Relaxed structures from a DFT study of these cases:
- an N dangling bond (backed by two Si) with Se in place of the N near the interface of SiO2 on Si3N4
- an N dangling bond (backed by two Si) near the interface of SiO2 on Si3N4

They can include metastable forms and reference structures, such as a clean host or a free molecule. Learned potentials proposed many of the starting structures, and made any amorphous part.

A periodic cell (H10N80O75SeSi97, charge +3, net moment 1 μB), relaxed in r2SCAN:
263
Lattice="11.3 0 0 0 11.3 0 0.0291 0.0511 25.4063" pbc="T T T"
O 6.33 10.19 0.108
Si 6.897 8.663 0.2
N 1.851 6.518 0.313
Si 3.218 9.762 0.262
O 10.534 10.62 0.295
O 9.026 5.905 0.363
N 10.747 7.901 0.398
Si 9.683 2.288 0.628
O 4.994 5.991 0.779
N 4.208 8.413 0.768
O 11.107 2.999 0.949
N 1.697 9.297 0.867
Si 1.179 2.058 1.034
Si 6.122 4.865 1.029
N 3.796 11.178 1.081
N 8.309 3.109 1.199
Si 5.531 10.951 1.24
Si 3.495 3.871 1.286
Si 10.046 6.654 1.363
N 6.284 1.071 1.623
O 2.592 2.569 1.65
N 5.109 3.561 1.696
N 9.308 0.909 1.825
N 6.648 8.024 1.815
Si 10.667 11.143 1.842
Si 1.581 6.176 1.926
Si 7.812 1.619 1.992
N 11.26 5.564 1.957
N 0.708 0.917 2.201
N 2.755 4.997 2.327
Si 5.037 8.427 2.319
N 7.13 5.339 2.372
Si 1.328 9.214 2.557
Si 5.512 2.21 2.685
Si 8.101 3.979 2.663
N 5.195 10.083 2.75
N 11.008 9.8 2.843
Si 7.425 6.971 2.909
N 9.178 7.136 2.882
H 10.293 9.08 2.907
Si 3.76 11.071 2.876
N 1.518 7.569 3.075
N 7.115 2.644 3.333
Si 11.049 4.648 3.374
H 3.572 6.995 3.445
N 2.406 10.212 3.503
N 4.339 1.304 3.63
N 9.543 3.912 3.596
N 4.426 7.491 3.649
N 0.924 3.449 3.726
H 9.775 1.484 3.801
Si 0.751 1.716 3.812
Si 2.43 4.267 3.834
N 10.52 1.283 4.449
Si 9.682 6.733 4.508
N 11.18 5.993 4.62
N 6.834 7.367 4.582
N 2.446 5.687 4.739
Si 1.351 6.924 4.709
N 1.983 1.153 4.912
N 3.461 3.534 5.009
Si 3.549 1.868 5.117
N 8.453 5.547 5.098
Si 5.245 7.151 5.103
Si 1.905 10.725 5.089
Si 9.089 4.023 5.282
Se 7.819 2.161 5.511
N 0.351 10.378 5.678
Si 10.301 0.273 5.765
Si 7.802 6.829 5.924
N 9.277 7.755 5.851
Si 3.292 4.98 5.98
N 4.869 5.666 6.047
N 1.831 7.693 6.223
N 3.092 10.132 6.227
H 10.905 4.802 6.282
N 8.933 10.646 6.302
H 5.554 10.569 6.489
N 10.176 4.142 6.556
N 5.033 8.188 6.573
N 4.203 1.5 6.694
Si 3.297 8.523 6.794
Si 9.322 9.049 6.911
Si 4.283 11.102 7.011
N 10.75 0.832 7.297
N 2.268 5.156 7.385
N 7.021 6.518 7.411
Si 0.37 10.61 7.384
Si 5.797 5.251 7.471
Si 7.362 2.4 7.731
N 6.042 3.522 7.71
Si 1.798 6.773 7.747
N 7.716 9.115 7.77
Si 7.993 10.848 7.798
Si 6.387 8.078 7.945
N 6.758 0.78 8.019
N 10.77 9.263 7.96
Si 4.632 2.51 8.123
N 1.637 0.18 8.159
Si 10.23 3.754 8.197
N 0.566 3.14 8.251
N 3.17 7.675 8.32
Si 0.536 1.471 8.416
N 8.9 2.659 8.485
Si 1.933 4.046 8.65
N 4.193 10.796 8.73
N 3.234 3.062 8.899
N 4.885 5.531 8.861
N 0.578 6.933 8.952
N 8.89 11.124 9.225
Si 5.62 0.31 9.315
Si 0.23 8.585 9.326
N 10.185 4.843 9.518
Si 4.287 6.994 9.482
N 5.624 8.107 9.504
Si 2.577 10.942 9.473
Si 9.413 1.423 9.623
H 5.205 4.941 9.623
N 5.064 1.823 9.733
N 1.695 9.505 9.882
N 11.094 1.258 9.973
H 9.295 4.916 9.995
N 1.665 4.795 10.179
Si 0.206 5.709 10.209
N 6.463 10.602 10.343
Si 3.54 2.278 10.458
N 2.396 0.971 10.69
Si 8.045 11.152 10.72
N 10.885 8.673 10.904
Si 5.86 9.101 10.904
N 8.43 1.56 10.996
N 3.821 6.473 11.048
H 8.763 7.057 11.035
Si 0.631 0.853 11.411
Si 2.884 4.993 11.379
Si 1.156 9.19 11.496
N 3.648 3.465 11.727
N 11.123 6.232 11.831
Si 9.935 7.534 11.783
N 4.44 9.154 11.924
O 7.037 8.708 11.972
Si 3.731 7.617 12.344
N 0.937 10.662 12.287
N 8.691 10.745 12.271
N 2.003 7.98 12.411
Si 9.069 1.168 12.529
N 10.771 1.595 12.607
O 2.188 5.392 12.797
O 5.593 4.73 12.932
Si 1.104 6.586 12.955
Si 7.423 9.918 13.041
N 6.071 11.046 13.048
Si 4.519 3.531 13.282
N 9.59 8.155 13.338
Si 4.587 10.238 13.325
O 5.388 2.22 13.586
H 10.21 8.924 13.58
O 3.239 11.106 13.556
O 8.021 1.629 13.697
N 4.649 7.04 13.761
Si 1.669 10.734 13.835
Si 6.011 5.937 13.93
O 7.448 6.741 13.897
Si 6.488 1.136 13.982
Si 0.111 1.9 14.155
O 1.225 3.058 14.165
O 0.784 6.862 14.524
O 0.873 0.551 14.637
O 3.603 3.753 14.632
Si 8.405 7.911 14.556
O 1.478 9.394 14.675
N 7.53 9.41 14.684
N 4.846 9.516 14.901
O 10.261 2.233 15.209
O 6.193 5.143 15.335
Si 4.495 7.879 15.27
Si 2.245 3.281 15.431
O 6.362 0.512 15.488
Si 1.487 7.996 15.477
Si 6.271 10.179 15.686
O 3.018 7.606 15.821
O 9.121 7.757 15.981
O 2.421 1.857 16.234
O 5.627 7.385 16.332
O 1.51 4.353 16.446
Si 6.327 5.952 16.734
Si 10.233 2.003 16.813
O 10.493 5.776 16.831
O 0.793 8.223 16.899
O 8.733 1.554 17.131
O 0.072 0.954 17.247
O 7.819 6.096 17.343
Si 9.303 6.775 17.26
O 6.109 9.936 17.275
Si 1.678 0.891 17.373
Si 0.208 4.66 17.418
O 1.966 10.568 17.456
O 10.586 3.356 17.59
O 5.44 5.135 17.758
Si 1.212 9.259 18.099
O 4.659 2.788 18.355
Si 7.954 1.792 18.52
O 7.255 3.253 18.557
Si 5.807 10.774 18.648
O 6.823 0.695 18.685
O 2.238 1.574 18.734
Si 5.779 3.9 18.732
O 9.669 7.507 18.669
O 11.089 9.719 18.724
O 4.352 0.16 18.775
O 0.619 5.131 18.893
Si 3.806 1.648 19.13
O 2.103 8.411 19.183
Si 9.977 8.859 19.533
O 9.041 1.515 19.676
O 8.56 9.597 19.754
O 6.023 9.848 19.962
O 5.73 4.6 20.183
O 3.861 6.581 20.205
Si 0.754 5.001 20.496
Si 2.527 7.487 20.465
O 3.926 2.126 20.668
O 1.84 3.825 20.735
Si 7.382 9.868 20.848
O 1.34 6.463 20.941
O 10.611 8.765 21.039
Si 4.851 5.617 21.076
Si 8.968 1.018 21.211
O 10.661 4.582 21.283
O 7.673 0.049 21.488
Si 3.146 3.263 21.503
O 10.248 0.102 21.579
O 2.911 8.49 21.698
O 8.958 2.436 22.008
O 3.99 4.57 21.98
O 5.827 6.529 21.974
O 7.305 8.735 22.009
Si 10.847 9.997 22.092
O 1.125 10.306 22.339
Si 10.045 3.569 22.424
O 2.681 2.478 22.819
Si 6.845 7.419 22.838
Si 2.201 9.254 22.913
O 11.28 2.689 22.977
O 8.136 6.528 23.276
O 10.137 9.5 23.465
Si 1.404 2.949 23.643
O 9.345 4.325 23.698
O 1.443 4.633 23.749
O 1.299 8.191 23.762
O 3.695 6.579 23.954
O 3.226 9.883 24.034
Si 8.358 5.386 24.405
N 6.14 7.815 24.37
Si 2.558 5.53 24.523
H 9.621 1.796 24.687
O 1.494 1.895 24.889
O 6.925 4.817 24.989
Si 9.984 9.301 25.042
Si 4.715 7.205 25.074
O 3.39 4.281 25.152
Si 1.101 8.02 25.342
O 8.475 8.925 25.376

A periodic cell (H10N80O75SeSi97, charge +3, net moment 1 μB), relaxed in r2SCAN:
263
Lattice="11.3 0 0 0 11.3 0 0.0291 0.0511 25.4063" pbc="T T T"
Si 6.908 8.668 0.232
O 6.38 10.213 0.183
N 1.88 6.519 0.326
Si 3.24 9.777 0.289
O 10.525 10.617 0.301
O 9.038 5.88 0.387
N 10.763 7.892 0.403
Si 9.648 2.272 0.667
O 5.012 5.981 0.799
N 4.227 8.419 0.803
N 1.707 9.3 0.876
O 11.074 2.978 0.968
Si 1.171 2.056 1.05
Si 6.133 4.854 1.055
N 3.814 11.185 1.108
N 8.255 3.062 1.286
Si 3.509 3.858 1.31
Si 5.534 10.923 1.32
Si 10.063 6.647 1.37
O 2.583 2.572 1.668
N 6.293 1.051 1.753
N 5.128 3.541 1.752
N 6.66 8.012 1.835
Si 10.685 11.117 1.849
N 9.31 0.878 1.866
N 11.285 5.557 1.949
Si 1.606 6.178 1.936
Si 7.823 1.568 2.069
N 0.703 0.911 2.214
N 2.775 4.993 2.343
N 7.132 5.329 2.406
Si 5.051 8.432 2.363
Si 1.337 9.201 2.563
Si 8.119 4.002 2.699
Si 5.472 2.187 2.755
N 5.22 10.065 2.834
Si 7.432 6.976 2.934
N 9.19 7.115 2.895
H 10.298 9.061 2.906
N 11.012 9.781 2.852
Si 3.771 11.022 2.893
N 1.526 7.56 3.083
Si 11.08 4.65 3.365
H 3.649 6.888 3.445
N 7.128 2.636 3.523
N 2.398 10.2 3.516
N 9.573 3.909 3.582
N 4.319 1.28 3.674
N 0.935 3.439 3.731
N 4.437 7.473 3.676
H 9.802 1.374 3.771
Si 0.752 1.706 3.826
Si 2.44 4.256 3.845
N 10.523 1.282 4.47
Si 9.699 6.718 4.519
N 11.196 5.978 4.619
N 6.852 7.349 4.602
N 2.454 5.674 4.747
Si 1.369 6.918 4.715
N 1.964 1.136 4.938
N 3.46 3.518 5.022
Si 3.52 1.854 5.141
N 8.469 5.516 5.117
Si 5.257 7.159 5.137
Si 1.905 10.701 5.099
Se 7.775 2.149 5.29
Si 9.142 4.016 5.26
N 0.355 10.341 5.686
Si 10.329 0.241 5.766
Si 7.813 6.806 5.937
N 9.293 7.729 5.862
Si 3.306 4.974 5.988
N 4.884 5.638 6.039
H 11.036 4.616 6.222
N 1.844 7.681 6.229
N 3.094 10.114 6.23
N 8.934 10.639 6.28
N 10.241 4.045 6.509
H 5.561 10.601 6.461
N 5.045 8.19 6.59
N 4.186 1.49 6.708
Si 3.324 8.503 6.803
Si 9.318 9.037 6.904
Si 4.285 11.085 6.999
N 10.757 0.811 7.3
N 2.27 5.149 7.39
N 7.028 6.503 7.419
Si 0.373 10.584 7.392
Si 5.79 5.259 7.466
N 6.026 3.514 7.69
N 7.702 9.103 7.74
Si 7.298 2.395 7.787
Si 1.793 6.766 7.753
Si 7.984 10.826 7.767
Si 6.357 8.075 7.916
N 6.755 0.775 7.987
N 10.762 9.245 7.962
Si 4.604 2.496 8.118
N 1.649 0.154 8.152
N 0.581 3.119 8.247
Si 10.251 3.724 8.162
N 3.152 7.673 8.344
Si 0.559 1.451 8.401
N 8.884 2.618 8.368
Si 1.931 4.042 8.654
N 4.197 10.777 8.72
N 3.231 3.06 8.909
N 4.884 5.521 8.862
N 0.556 6.912 8.948
N 8.884 11.091 9.19
Si 5.611 0.295 9.304
Si 0.222 8.564 9.323
N 10.177 4.792 9.495
Si 4.286 6.987 9.487
N 5.622 8.099 9.498
Si 2.585 10.925 9.469
Si 9.431 1.375 9.557
H 5.208 4.939 9.627
N 5.065 1.813 9.719
N 11.101 1.231 9.949
H 9.259 4.983 9.878
N 1.695 9.486 9.876
N 1.654 4.783 10.181
Si 0.191 5.684 10.201
N 6.468 10.594 10.317
Si 3.543 2.271 10.464
N 2.399 0.959 10.679
Si 8.048 11.146 10.692
N 8.449 1.561 10.928
N 10.887 8.661 10.903
Si 5.865 9.093 10.896
H 8.762 7.052 11.016
N 3.819 6.461 11.051
Si 0.627 0.846 11.399
Si 2.877 4.987 11.381
Si 1.158 9.177 11.495
N 3.647 3.46 11.725
N 11.113 6.224 11.82
Si 9.925 7.526 11.781
N 4.447 9.146 11.918
O 7.052 8.718 11.957
N 8.693 10.762 12.241
Si 3.739 7.61 12.347
N 0.935 10.655 12.273
N 2.004 7.969 12.402
Si 9.068 1.187 12.483
N 10.774 1.601 12.583
O 2.172 5.378 12.793
O 5.593 4.731 12.936
Si 1.098 6.581 12.951
Si 7.433 9.93 13.031
N 6.076 11.05 13.026
Si 4.518 3.533 13.284
N 9.587 8.155 13.328
Si 4.599 10.235 13.327
O 3.244 11.107 13.52
O 8.012 1.658 13.638
O 5.378 2.218 13.579
H 10.202 8.93 13.559
N 4.644 7.04 13.761
Si 1.681 10.734 13.819
Si 6.006 5.943 13.934
O 7.445 6.747 13.898
Si 6.491 1.14 13.959
Si 0.104 1.897 14.142
O 1.203 3.068 14.173
O 0.783 6.868 14.519
O 0.882 0.554 14.613
O 3.593 3.754 14.626
Si 8.4 7.924 14.551
O 1.49 9.396 14.662
N 7.552 9.43 14.671
N 4.846 9.531 14.902
O 10.242 2.197 15.193
O 6.187 5.149 15.339
Si 4.499 7.9 15.266
Si 2.237 3.285 15.429
O 6.386 0.522 15.467
Si 1.495 8 15.472
Si 6.278 10.188 15.668
O 3.022 7.606 15.818
O 9.126 7.763 15.973
O 2.42 1.859 16.228
O 5.63 7.397 16.329
O 1.515 4.359 16.45
Si 6.328 5.965 16.735
Si 10.231 1.994 16.801
O 10.501 5.788 16.833
O 0.799 8.233 16.893
O 8.736 1.548 17.141
O 0.079 0.958 17.242
O 7.823 6.105 17.339
Si 9.306 6.786 17.255
O 6.132 9.957 17.265
Si 1.684 0.895 17.371
Si 0.207 4.662 17.414
O 1.973 10.573 17.458
O 10.579 3.359 17.558
O 5.451 5.148 17.77
Si 1.222 9.262 18.098
O 4.671 2.798 18.366
Si 7.963 1.798 18.531
O 7.268 3.262 18.567
Si 5.82 10.78 18.642
O 6.829 0.707 18.706
O 2.248 1.581 18.729
Si 5.791 3.911 18.741
O 9.675 7.515 18.666
O 11.1 9.723 18.728
O 4.363 0.165 18.772
O 0.608 5.112 18.9
Si 3.816 1.652 19.131
O 2.11 8.412 19.184
Si 9.988 8.862 19.535
O 9.052 1.522 19.688
O 8.572 9.598 19.766
O 6.034 9.848 19.955
O 5.741 4.607 20.195
O 3.868 6.584 20.219
Si 0.754 4.998 20.501
Si 2.532 7.49 20.469
O 3.927 2.125 20.673
O 1.841 3.825 20.75
O 1.342 6.462 20.936
Si 7.386 9.867 20.851
O 10.627 8.767 21.042
Si 4.857 5.62 21.09
Si 8.975 1.015 21.219
O 10.665 4.582 21.299
O 7.681 0.047 21.495
Si 3.15 3.26 21.511
O 10.257 0.1 21.59
O 2.914 8.492 21.706
O 8.965 2.429 22.024
O 3.995 4.567 21.989
O 5.828 6.528 21.999
O 7.304 8.735 22.016
Si 10.859 9.995 22.099
Si 10.048 3.568 22.436
O 1.134 10.307 22.36
O 2.684 2.474 22.828
Si 6.843 7.428 22.859
Si 2.216 9.253 22.93
O 11.282 2.696 23.002
O 8.131 6.53 23.301
O 10.145 9.492 23.471
Si 1.412 2.951 23.656
O 9.343 4.321 23.711
O 1.468 4.631 23.776
O 1.312 8.184 23.771
O 3.724 6.576 23.978
O 3.24 9.874 24.055
Si 8.363 5.385 24.421
N 6.146 7.834 24.392
Si 2.591 5.525 24.543
H 9.539 1.803 24.721
O 1.492 1.906 24.908
O 6.945 4.791 25.024
Si 9.992 9.287 25.045
Si 4.73 7.215 25.107
O 3.426 4.273 25.175
Si 1.123 8.02 25.352
O 8.489 8.9 25.387

A periodic cell (H10N80O75SeSi97, charge +4), relaxed in r2SCAN:
263
Lattice="11.3 0 0 0 11.3 0 0.0291 0.0511 25.4063" pbc="T T T"
O 6.328 10.174 0.127
Si 6.902 8.65 0.204
N 1.843 6.494 0.323
Si 3.22 9.77 0.26
O 10.567 10.597 0.291
O 9.012 5.88 0.379
N 10.75 7.883 0.387
Si 9.659 2.239 0.619
O 4.987 5.977 0.801
N 4.199 8.402 0.778
N 1.705 9.276 0.874
O 11.064 2.971 0.963
Si 6.11 4.848 1.043
Si 1.155 2.05 1.063
N 3.791 11.173 1.09
N 8.271 3.028 1.224
Si 3.48 3.854 1.312
Si 5.517 10.914 1.265
Si 10.042 6.647 1.354
N 6.283 1.038 1.653
O 2.563 2.566 1.691
N 5.103 3.54 1.728
N 9.306 0.842 1.822
N 6.638 7.997 1.81
Si 10.683 11.109 1.84
Si 1.567 6.161 1.935
Si 7.823 1.53 2.023
N 11.239 5.552 1.978
N 0.675 0.919 2.243
N 2.742 4.987 2.343
Si 5.032 8.415 2.341
N 7.126 5.304 2.398
Si 8.106 3.95 2.634
Si 1.335 9.195 2.565
Si 5.48 2.166 2.675
N 5.202 10.058 2.786
Si 7.427 6.961 2.909
N 9.179 7.155 2.863
H 10.295 9.054 2.873
N 11.01 9.776 2.851
Si 3.761 11.031 2.879
N 1.513 7.556 3.076
N 7.147 2.564 3.412
Si 11.013 4.668 3.415
H 3.646 6.864 3.431
N 2.393 10.204 3.512
N 4.324 1.282 3.643
N 9.487 3.924 3.634
N 4.42 7.468 3.662
H 9.703 1.425 3.8
Si 0.688 1.737 3.843
N 0.882 3.465 3.757
Si 2.4 4.266 3.849
N 10.427 1.366 4.502
Si 9.719 6.828 4.494
N 11.181 6.02 4.643
N 6.834 7.389 4.567
N 2.448 5.687 4.747
Si 1.371 6.935 4.716
N 1.943 1.161 4.917
N 3.437 3.53 5.009
Si 3.51 1.869 5.107
N 8.519 5.688 5.108
Si 5.244 7.18 5.131
Si 1.891 10.728 5.089
Se 6.972 2.846 5.328
Si 8.945 4.107 5.273
N 0.332 10.406 5.681
Si 10.297 0.311 5.788
N 9.296 7.878 5.805
Si 7.824 6.949 5.918
Si 3.313 4.987 5.976
N 4.896 5.646 6.032
H 10.781 4.751 6.216
N 1.852 7.713 6.219
N 3.085 10.149 6.228
N 8.911 10.725 6.306
N 10.047 4.108 6.542
H 5.57 10.643 6.467
N 5.054 8.227 6.564
N 4.192 1.522 6.684
Si 3.337 8.531 6.792
Si 9.329 9.123 6.906
Si 4.286 11.114 6.99
N 10.759 0.86 7.316
N 2.292 5.183 7.385
Si 5.832 5.309 7.445
N 7.048 6.568 7.389
Si 0.383 10.642 7.387
N 6.119 3.532 7.68
Si 1.808 6.801 7.744
N 7.709 9.149 7.748
Si 7.991 10.867 7.797
Si 7.36 2.384 7.93
Si 6.35 8.126 7.895
N 6.762 0.794 8.024
N 10.771 9.304 7.964
Si 4.607 2.507 8.094
N 1.654 0.211 8.155
N 0.558 3.18 8.207
Si 10.22 3.771 8.187
N 3.166 7.697 8.334
Si 0.56 1.506 8.405
N 8.92 2.635 8.479
Si 1.934 4.077 8.634
N 4.198 10.816 8.717
N 3.228 3.074 8.885
N 4.93 5.532 8.851
N 0.565 6.95 8.936
N 8.895 11.122 9.228
Si 5.607 0.317 9.321
Si 0.23 8.602 9.317
N 10.178 4.849 9.508
Si 4.298 7.003 9.464
N 5.626 8.128 9.484
Si 2.588 10.961 9.465
Si 9.46 1.398 9.63
H 5.287 4.984 9.629
N 5.081 1.856 9.703
N 1.696 9.525 9.872
N 11.135 1.286 9.972
H 9.279 4.987 9.953
N 1.662 4.807 10.168
Si 0.205 5.726 10.191
N 6.461 10.623 10.343
Si 3.551 2.302 10.453
N 2.423 0.983 10.689
Si 8.047 11.163 10.726
N 10.901 8.685 10.906
Si 5.869 9.105 10.891
N 8.458 1.568 10.986
N 3.833 6.473 11.032
H 8.769 7.082 11.02
Si 0.655 0.87 11.42
Si 2.888 5.004 11.369
Si 1.177 9.196 11.492
N 3.653 3.477 11.719
N 11.127 6.254 11.813
Si 9.934 7.551 11.784
N 4.452 9.154 11.915
O 7.053 8.719 11.954
Si 3.747 7.616 12.333
N 0.966 10.672 12.279
N 8.696 10.756 12.271
N 2.018 7.981 12.396
Si 9.082 1.178 12.532
N 10.786 1.598 12.607
O 2.188 5.396 12.785
O 5.598 4.729 12.928
Si 1.111 6.594 12.947
Si 7.432 9.917 13.041
N 6.08 11.045 13.043
Si 4.521 3.534 13.286
N 9.59 8.166 13.338
Si 4.598 10.234 13.323
O 5.384 2.215 13.57
H 10.227 8.914 13.601
O 3.251 11.104 13.553
O 8.019 1.643 13.683
N 4.66 7.041 13.75
Si 1.684 10.735 13.842
Si 6.023 5.933 13.928
O 7.455 6.744 13.884
Si 6.49 1.139 13.979
Si 0.117 1.901 14.164
O 1.226 3.061 14.176
O 0.782 6.87 14.511
O 0.879 0.548 14.635
O 3.604 3.752 14.631
Si 8.407 7.908 14.56
O 1.485 9.387 14.662
N 7.531 9.405 14.682
N 4.856 9.509 14.894
O 10.252 2.214 15.206
O 6.203 5.139 15.329
Si 4.501 7.873 15.269
Si 2.249 3.278 15.443
O 6.366 0.511 15.481
Si 1.489 7.994 15.476
Si 6.274 10.179 15.691
O 3.021 7.596 15.807
O 9.128 7.748 15.978
O 2.424 1.85 16.236
O 5.633 7.376 16.325
O 1.519 4.35 16.457
Si 6.332 5.943 16.736
Si 10.229 1.993 16.814
O 10.505 5.773 16.832
O 0.797 8.222 16.894
O 8.73 1.543 17.135
O 0.073 0.948 17.242
O 7.825 6.088 17.338
Si 9.31 6.766 17.262
O 6.105 9.935 17.275
Si 1.678 0.885 17.378
Si 0.211 4.652 17.426
O 1.967 10.561 17.457
O 10.583 3.35 17.58
O 5.442 5.124 17.755
Si 1.212 9.253 18.103
O 4.654 2.78 18.364
Si 7.951 1.784 18.525
O 7.252 3.245 18.558
O 6.821 0.686 18.689
O 2.234 1.568 18.739
Si 5.776 3.891 18.736
O 9.672 7.499 18.669
O 11.087 9.713 18.721
Si 5.803 10.768 18.655
O 4.348 0.151 18.782
O 0.61 5.111 18.908
Si 3.802 1.639 19.139
O 2.096 8.398 19.185
Si 9.978 8.851 19.533
O 9.037 1.51 19.682
O 8.559 9.582 19.76
O 6.021 9.835 19.964
O 5.724 4.591 20.186
O 3.852 6.564 20.21
Si 0.748 4.986 20.511
Si 2.52 7.473 20.467
O 3.919 2.111 20.68
O 1.83 3.808 20.758
Si 7.379 9.854 20.85
O 1.333 6.45 20.95
O 10.619 8.756 21.037
Si 4.839 5.6 21.081
Si 8.963 1.006 21.214
O 10.658 4.568 21.306
Si 3.139 3.244 21.519
O 7.673 11.333 21.493
O 10.249 0.094 21.579
O 2.911 8.479 21.699
O 8.952 2.419 22.021
O 3.984 4.552 21.992
O 5.813 6.513 21.985
O 7.298 8.721 22.015
Si 10.848 9.989 22.087
O 1.123 10.299 22.348
Si 10.04 3.55 22.437
O 2.675 2.456 22.837
Si 6.834 7.406 22.837
Si 2.205 9.247 22.911
O 11.268 2.669 23.007
O 8.12 6.51 23.291
O 10.131 9.489 23.459
Si 1.398 2.925 23.66
O 9.334 4.3 23.718
O 1.442 4.608 23.772
O 1.308 8.179 23.765
O 3.695 6.556 23.972
O 3.227 9.876 24.036
Si 8.348 5.366 24.412
N 6.138 7.799 24.381
Si 2.559 5.504 24.536
H 9.584 1.753 24.678
O 1.486 1.886 24.922
O 6.923 4.787 25.016
Si 9.989 9.287 25.032
Si 4.712 7.188 25.087
O 3.397 4.26 25.177
Si 1.106 7.999 25.339
O 8.481 8.923 25.393
